Relaxed surfaces of Ba2YF7 (C2/c)

Miller indices refer to the conventional cell with roughly a = 13.8 Å, b = 6.8 Å, c = 8.2 Å, beta = 125.4°. A slab's termination, or an adsorbate's site, needn't be the most stable one. Unless it was free, the lattice is the bulk crystal's, which may come from another functional.

A (10-1) slab (12 Ba, 42 F and 6 Y atoms), relaxed in r2SCAN:
60
Lattice="6.7282 0 0 0 11.096 0 0 0 27.8258" pbc="T T F"
F 2.479 1.011 8.099
F 0.885 6.559 8.099
Ba 3.194 3.468 8.52
Ba 0.171 9.016 8.52
F 0.631 3.732 8.956
F 2.733 9.28 8.956
F 4.797 1.425 9.235
F 5.295 6.973 9.235
Y 3.165 0.09 10.001
Y 0.199 5.638 10.001
F 2.495 5.392 10.088
F 0.869 10.94 10.088
F 5.086 4.217 10.331
F 5.007 9.765 10.331
F 2.412 2.187 10.538
F 0.952 7.735 10.538
Ba 6.569 2.038 11.009
Ba 3.523 7.586 11.009
F 4.231 0.926 11.947
F 0.877 4.529 11.874
F 5.862 6.474 11.947
F 2.487 10.077 11.874
Ba 3.297 3.531 12.608
Ba 0.067 9.079 12.608
F 1.724 1.267 13.235
F 1.64 6.815 13.235
F 5.934 3.354 13.262
F 4.158 8.902 13.262
F 4.368 5.435 13.913
Y 6.654 5.435 13.913
Y 3.438 10.983 13.913
F 5.724 10.983 13.913
F 4.158 1.968 14.564
F 1.64 4.055 14.591
F 5.934 7.516 14.564
F 1.724 9.603 14.591
Ba 0.067 1.791 15.217
Ba 3.297 7.339 15.217
F 5.862 4.396 15.879
F 4.231 9.944 15.879
F 2.487 0.793 15.952
F 0.877 6.341 15.952
Ba 3.523 3.284 16.816
Ba 6.569 8.832 16.816
F 0.952 3.135 17.287
F 2.412 8.683 17.287
F 5.007 1.105 17.495
F 5.086 6.653 17.495
F 2.495 5.478 17.738
F 0.869 11.026 17.738
Y 0.199 5.232 17.824
Y 3.165 10.78 17.824
F 5.295 3.897 18.591
F 4.797 9.445 18.591
F 2.733 1.59 18.87
F 0.631 7.138 18.87
Ba 0.171 1.854 19.306
Ba 3.194 7.402 19.306
F 0.885 4.311 19.727
F 2.479 9.859 19.727

A (001) slab (8 Ba, 28 F and 4 Y atoms), relaxed in r2SCAN with the first 16 atoms held:
40
Lattice="6.7282 0 0 -3.3641 6.8081 0 0 0 28.4035" pbc="T T F"
F 4.15 0.844 11.813
Ba 0.042 1.22 12.499
Ba 3.406 3.24 12.605
Y 0.091 5.634 12.552
F 2.445 5.634 12.552
F 0.786 3.616 13.29
F 2.435 0.771 13.708
F -1.623 4.88 13.903
F 4.987 1.928 14.5
F 0.929 6.037 14.695
F 2.578 3.192 15.113
Ba -0.042 3.568 15.799
F 0.919 1.174 15.852
Y 3.273 1.174 15.852
Ba 3.322 5.588 15.905
F -0.786 5.964 16.591
F 1.814 4.071 8.141
F 1.03 1.415 8.21
F -0.715 5.328 8.413
F 4.666 3.12 8.75
Ba 3.556 5.62 9.053
Ba 3.375 0.911 9.276
Y 0.12 3.309 9.261
F 6.008 1.148 9.971
F 0.948 5.211 10.445
F 1.738 2.511 10.684
F -1.612 6.349 11.178
F -0.965 3.637 11.307
F 4.329 3.171 17.096
F 4.976 0.459 17.225
F 1.626 4.297 17.72
F 2.416 1.597 17.958
F -2.644 5.66 18.433
Y 3.244 3.499 19.142
Ba -0.011 5.897 19.127
Ba -0.192 1.188 19.35
F -1.302 3.688 19.654
F 4.08 1.48 19.99
F 2.334 5.393 20.194
F 1.55 2.737 20.262

A (20-1) slab (8 Ba, 28 F and 4 Y atoms), relaxed in r2SCAN with the first 15 atoms held:
40
Lattice="6.7282 0 0 3.3641 6.9298 0 0 0 28.0974" pbc="T T F"
F 8.47 6.879 11.755
Ba 6.687 2.155 12.427
F 4.293 3.443 12.486
F 2.578 1.616 12.994
F 4.15 6.681 13.146
F 2.435 4.854 13.654
Ba 6.77 6.142 13.713
F 4.987 1.418 14.384
Y 3.273 2.935 14.691
F 7.647 2.935 14.691
F 4.987 4.452 14.997
F 2.435 1.016 15.728
Ba 3.406 6.657 15.669
F 7.515 6.118 16.236
F 2.578 4.253 16.388
F 5.833 2.489 7.268
F 4.81 6.506 7.773
Y 6.638 0.91 8.41
F 1.436 2.44 8.677
Ba 6.368 4.627 8.844
F 8.096 6.798 8.78
F 3.848 4.33 9.666
F 5.751 2.293 9.98
Ba 3.258 1.752 10.326
F 0.74 0.297 10.416
F 8.41 3.881 11.2
F 5.76 5.36 11.367
Y 3.417 5.308 11.572
F 4.224 2.479 16.903
Ba 6.718 3.721 17.035
Y 3.486 0.532 17.83
F 5.839 0.789 17.797
F 5.079 6.006 17.777
F 1.72 1.978 18.438
F 7.796 5.653 18.785
Ba 3.384 4.131 19.049
F 5.84 3.478 19.443
F 3.937 1.45 19.8
Ba 6.501 1.149 20.157
F 3.511 5.783 20.888
